Relaxed structures from a DFT study of these cases:
- solid In(iPr-guan)2(NMe2); molecular crystal, 4 formula units per primitive cell, hypothetical packing copied from the Ga analogue
- gaseous In(iPr-guan)2(NMe2); 4 formula units per primitive cell, hypothetical packing copied from the Ga analogue

They can include metastable forms, forms that only their symmetry keeps from distorting, and reference structures, such as a clean host or a free molecule. Many lattices were held, and may come from another functional.

The crystal (InC20H46N7), relaxed in rev-vdW-DF2 with the lattice free:
{"group": "P2_1/c", "cell": {"a": 9.195, "b": 16.357, "c": 18.599, "beta": 111.86}, "sites": [["C", "4e", 0.0352, 0.7277, 0.6578], ["C", "4e", 0.0613, 0.5474, 0.2098], ["C", "4e", 0.0663, 0.1509, 0.8527], ["C", "4e", 0.1285, 0.561, 0.8003], ["C", "4e", 0.1315, 0.6683, 0.4368], ["C", "4e", 0.1567, 0.0922, 0.7541], ["C", "4e", 0.1609, 0.0935, 0.5922], ["C", "4e", 0.1753, 0.1414, 0.9377], ["C", "4e", 0.2257, 0.5273, 0.599], ["C", "4e", 0.2806, 0.1897, 0.1846], ["C", "4e", 0.2897, 0.0572, 0.6641], ["C", "4e", 0.3337, 0.6259, 0.0215], ["C", "4e", 0.3365, 0.7176, 0.3932], ["C", "4e", 0.348, 0.5531, 0.5658], ["C", "4e", 0.3703, 0.1146, 0.4221], ["C", "4e", 0.3986, 0.6935, 0.5331], ["C", "4e", 0.4519, 0.0758, 0.663], ["C", "4e", 0.4564, 0.6578, 0.2342], ["C", "4e", 0.4893, 0.6655, 0.0275], ["C", "4e", 0.4894, 0.0045, 0.094], ["H", "4e", 0.0112, 0.5969, 0.6628], ["H", "4e", 0.0146, 0.0879, 0.2717], ["H", "4e", 0.0331, 0.5586, 0.1472], ["H", "4e", 0.0402, 0.2178, 0.3606], ["H", "4e", 0.0431, 0.0829, 0.5929], ["H", "4e", 0.0579, 0.7197, 0.4043], ["H", "4e", 0.0966, 0.6131, 0.3998], ["H", "4e", 0.1074, 0.6584, 0.4896], ["H", "4e", 0.1083, 0.1421, 0.9761], ["H", "4e", 0.1092, 0.7239, 0.6229], ["H", "4e", 0.1127, 0.7364, 0.7189], ["H", "4e", 0.1201, 0.5656, 0.5763], ["H", "4e", 0.1378, 0.6265, 0.7904], ["H", "4e", 0.1649, 0.0654, 0.539], ["H", "4e", 0.1777, 0.16, 0.589], ["H", "4e", 0.1839, 0.5644, 0.2421], ["H", "4e", 0.1862, 0.549, 0.8631], ["H", "4e", 0.1894, 0.2374, 0.1686], ["H", "4e", 0.1908, 0.0369, 0.0847], ["H", "4e", 0.1931, 0.5265, 0.7706], ["H", "4e", 0.2324, 0.6606, 0.9824], ["H", "4e", 0.2342, 0.136, 0.2069], ["H", "4e", 0.2395, 0.0831, 0.9466], ["H", "4e", 0.2603, 0.1412, 0.4223], ["H", "4e", 0.2619, 0.1914, 0.9551], ["H", "4e", 0.2749, 0.5334, 0.6626], ["H", "4e", 0.2754, 0.5101, 0.1608], ["H", "4e", 0.2834, 0.6763, 0.3434], ["H", "4e", 0.2926, 0.7199, 0.8742], ["H", "4e", 0.2935, 0.1685, 0.1304], ["H", "4e", 0.2951, 0.5485, 0.5019], ["H", "4e", 0.3245, 0.6231, 0.0788], ["H", "4e", 0.3252, 0.5629, 0.9991], ["H", "4e", 0.3447, 0.6823, 0.1929], ["H", "4e", 0.3637, 0.1122, 0.3617], ["H", "4e", 0.3795, 0.0515, 0.444], ["H", "4e", 0.422, 0.014, 0.9296], ["H", "4e", 0.4331, 0.631, 0.2837], ["H", "4e", 0.4536, 0.0678, 0.0755], ["H", "4e", 0.4554, 0.5027, 0.3423], ["H", "4e", 0.4567, 0.5469, 0.787], ["H", "4e", 0.4626, 0.0522, 0.6097], ["H", "4e", 0.4641, 0.7167, 0.409], ["H", "4e", 0.4725, 0.1425, 0.6668], ["H", "4e", 0.4914, 0.6052, 0.2059], ["H", "4e", 0.4932, 0.6664, 0.9687], ["In", "4e", 0.4005, 0.1937, 0.8186], ["N", "4e", 0.0349, 0.0365, 0.7267], ["N", "4e", 0.1566, 0.154, 0.8024], ["N", "4e", 0.2865, 0.0881, 0.7374], ["N", "4e", 0.2958, 0.6884, 0.4569], ["N", "4e", 0.3972, 0.638, 0.5868], ["N", "4e", 0.4267, 0.2214, 0.2393], ["N", "4e", 0.4918, 0.2482, 0.4402]]}

A free molecule (20 C, 46 H, 1 In and 7 N atoms), relaxed in rev-vdW-DF2:
74
pbc="F F F"
H 2.417 -0.723 -3.748
H 1.485 -1.513 -5.058
H 2.775 -2.411 -4.208
H -0.301 -3.667 -2.562
H 1.292 -4.254 -3.146
H 0.112 -3.561 -4.295
H -3.163 3.966 1.723
H -4.515 2.951 1.147
H -3.056 3.134 0.136
H -4.464 1.131 2.97
H -3.402 2.341 3.747
H -2.816 0.672 3.506
H 1.252 0.19 3.319
H 2.324 1.586 2.981
H 3.026 0.011 3.427
H 4.356 0.012 1.307
H 3.642 1.576 0.839
H 3.48 0.161 -0.244
H 0.103 -3.725 1.299
H 1.491 -2.692 1.768
H 1.73 -4.437 1.456
H 3.501 -3.981 -0.309
H 3.344 -2.241 0.067
H 3.182 -2.814 -1.618
H -1.927 0.243 -2.543
H -1.69 1.696 -3.555
H -1.294 1.74 -1.806
H 2.08 1.533 -3.581
H 1.116 2.531 -2.473
H 0.661 2.428 -4.194
H -2.333 -1.565 3.47
H -1.428 -2.586 2.333
H -3.193 -2.796 2.502
H -3.545 -2.454 0.015
H -1.787 -2.227 -0.265
H -2.946 -0.972 -0.781
H -1.279 3.365 3.082
H 0.018 4.56 2.845
H 0.422 2.835 3.055
H 0.96 3.551 -0.633
H 1.775 2.98 0.847
H 1.295 4.694 0.694
H 1.109 -4.096 -0.923
H 0.115 0 -3.9
H -3.539 -0.492 1.557
H -1.091 4.05 0.669
C 0.812 -1.436 -1.894
C -1.696 1.268 1.286
N 1.025 -2.134 -3.074
N -2.857 1.849 1.773
N 2.246 0.057 1.464
N 0.697 -2.022 -0.694
N 0.701 -0.092 -1.883
N -1.491 -0.064 1.352
N -0.71 1.961 0.699
C 1.966 -1.667 -4.075
C 0.514 -3.474 -3.27
C -3.416 3.04 1.169
C -3.417 1.473 3.059
C 2.204 0.483 2.845
C 3.471 0.471 0.815
C 1.176 -3.541 1.138
C 2.961 -3.055 -0.566
C -1.277 1.115 -2.714
C 1.056 1.856 -3.34
C -2.379 -2.053 2.484
C -2.726 -1.716 0.002
C -0.302 3.533 2.606
C 0.998 3.66 0.46
C 1.454 -3.226 -0.331
C 0.157 0.661 -3.016
C -2.593 -1.029 1.367
C -0.357 3.33 1.086
In 0.487 0.02 0.334
